Relaxed surfaces of ZrHf2N4 (Fd-3m)

Miller indices refer to the conventional cell with roughly a = 9.1 Å. A slab's termination, or an adsorbate's site, needn't be the most stable one. Unless it was free, the lattice is the bulk crystal's, which may come from another functional.

A (100) slab (24 Hf, 48 N and 12 Zr atoms), relaxed in r2SCAN with the first 30 atoms held:
84
Lattice="6.4153 0 0 0 12.8307 0 0 0 28.609" pbc="T T F"
Zr 3.208 1.604 12.036
Zr 3.208 8.019 12.036
N 0 3.317 13.093
N 0 6.306 13.093
N 0 9.732 13.093
N 0 12.721 13.093
N 3.208 3.317 13.248
Hf 1.604 4.811 13.17
Hf 4.811 4.811 13.17
N 3.208 6.306 13.248
N 3.208 9.732 13.248
Hf 1.604 11.227 13.17
Hf 4.811 11.227 13.17
N 3.208 12.721 13.248
Zr 0 1.604 14.304
Zr 0 8.019 14.304
Hf 3.208 0 15.439
Hf 3.208 3.208 15.439
N 1.713 4.811 15.361
N 4.702 4.811 15.361
Hf 3.208 6.415 15.439
Hf 3.208 9.623 15.439
N 1.713 11.227 15.361
N 4.702 11.227 15.361
N 1.713 1.604 15.516
N 4.702 1.604 15.516
N 1.713 8.019 15.516
N 4.702 8.019 15.516
Zr 0 4.811 16.573
Zr 0 11.227 16.573
N 3.208 9.679 8.544
N 3.208 12.774 8.544
N 3.208 2.99 8.643
N 3.208 6.632 8.643
Hf 1.658 1.627 8.773
Hf 4.758 1.627 8.773
N 0 2.818 8.766
N 0 6.805 8.767
Hf 1.657 7.996 8.773
Hf 4.758 7.996 8.773
N 0 9.714 8.774
N 0 12.739 8.774
Zr 1.663 11.227 8.904
Zr 4.752 11.227 8.904
Zr 3.208 4.811 9.646
N 1.509 1.592 10.835
N 4.907 1.591 10.835
Hf 0 3.261 10.802
Hf 0 6.362 10.802
N 1.509 8.031 10.835
N 4.906 8.031 10.835
N 1.43 11.227 10.947
N 4.985 11.227 10.947
Hf 0 0.051 11.024
N 1.505 4.811 10.952
N 4.911 4.811 10.952
Hf 0 9.571 11.024
N 3.208 0.043 17.602
N 3.208 9.58 17.602
Hf 1.612 1.535 17.685
Hf 4.804 1.535 17.685
N 3.208 2.959 17.728
N 0 3.086 17.719
N 0 6.537 17.719
N 3.208 6.664 17.728
Hf 1.612 8.088 17.685
Hf 4.804 8.087 17.685
N 0 0.071 17.828
N 0 9.552 17.828
Zr 3.208 11.227 18.962
N 1.491 1.779 19.826
N 4.924 1.779 19.826
Zr 3.208 3.205 19.77
Hf 0 3.281 19.772
Hf 0 6.342 19.772
Zr 3.208 6.418 19.77
N 1.491 7.844 19.826
N 4.924 7.844 19.826
Hf 0 9.679 19.886
Hf 0 12.775 19.886
N 1.613 4.812 20.044
N 4.802 4.812 20.044
N 1.41 11.227 20.01
N 5.005 11.227 20.01

A (100) slab (24 Hf, 48 N and 12 Zr atoms), relaxed in r2SCAN:
84
Lattice="9.0726 0 0 0 9.0726 0 0 0 28.609" pbc="T T F"
N 2.179 2.247 8.527
N 4.466 9.032 8.526
N 0.06 4.403 8.595
N 6.622 6.913 8.595
Hf 2.146 4.565 8.75
Hf 6.783 8.999 8.749
N 9.016 0.165 8.758
N 6.698 2.066 8.759
Zr 4.477 2.257 8.812
Hf 9.046 2.33 8.753
N 4.287 4.479 8.759
N 2.385 6.797 8.758
Hf 4.55 6.826 8.752
Zr 2.212 9.064 8.804
Zr 7.885 5.665 9.647
N 6.825 0.054 10.808
N 8.951 2.197 10.812
N 2.275 4.607 10.807
N 4.418 6.732 10.811
N 2.047 8.9 10.849
Hf 6.794 2.315 10.902
N 4.641 2.422 10.859
Hf 4.536 4.575 10.901
Hf 2.161 6.757 10.92
Hf 8.976 9.013 10.919
N 6.705 4.484 10.984
N 9.061 6.84 10.994
Zr 1.091 3.387 12.013
Zr 5.607 7.944 12.014
Hf 2.216 0.004 13.123
Hf 4.471 2.259 13.103
N 6.658 2.328 13.072
N 4.548 4.44 13.072
Hf 6.759 4.537 13.141
Hf 9.006 6.784 13.147
N 2.142 6.883 13.08
N 0.029 8.995 13.08
N 4.391 0.079 13.225
N 2.297 2.173 13.222
N 8.946 4.597 13.228
N 6.818 6.724 13.224
Zr 7.882 1.132 14.275
Zr 3.346 5.66 14.275
N 2.3 0.079 15.326
N 4.394 2.173 15.329
N 6.818 4.597 15.323
N 8.945 6.724 15.327
Hf 4.475 0.004 15.428
Hf 2.22 2.259 15.448
Hf 9.005 4.537 15.41
Hf 6.758 6.784 15.404
N 0.033 2.328 15.479
N 2.143 4.44 15.478
N 4.549 6.883 15.471
N 6.662 8.995 15.471
Zr 5.6 3.387 16.538
Zr 1.084 7.944 16.537
Hf 8.97 2.315 17.649
N 9.058 4.484 17.567
Hf 4.53 6.757 17.631
N 6.702 6.84 17.557
Hf 6.788 9.013 17.632
N 8.938 0.054 17.744
N 6.813 2.197 17.739
N 2.05 2.422 17.691
Hf 2.155 4.575 17.65
N 4.416 4.607 17.744
N 2.273 6.732 17.739
N 4.644 8.9 17.702
Zr 7.879 5.664 18.903
Zr 2.214 2.256 19.739
Zr 4.479 9.064 19.747
N 6.748 0.165 19.793
N 9.065 2.067 19.791
Hf 6.718 2.33 19.797
N 2.404 4.479 19.791
Hf 4.545 4.565 19.801
Hf 2.141 6.826 19.799
N 4.306 6.798 19.793
Hf 8.981 8.999 19.802
N 4.512 2.247 20.025
N 6.631 4.403 19.956
N 0.068 6.913 19.956
N 2.224 9.033 20.025
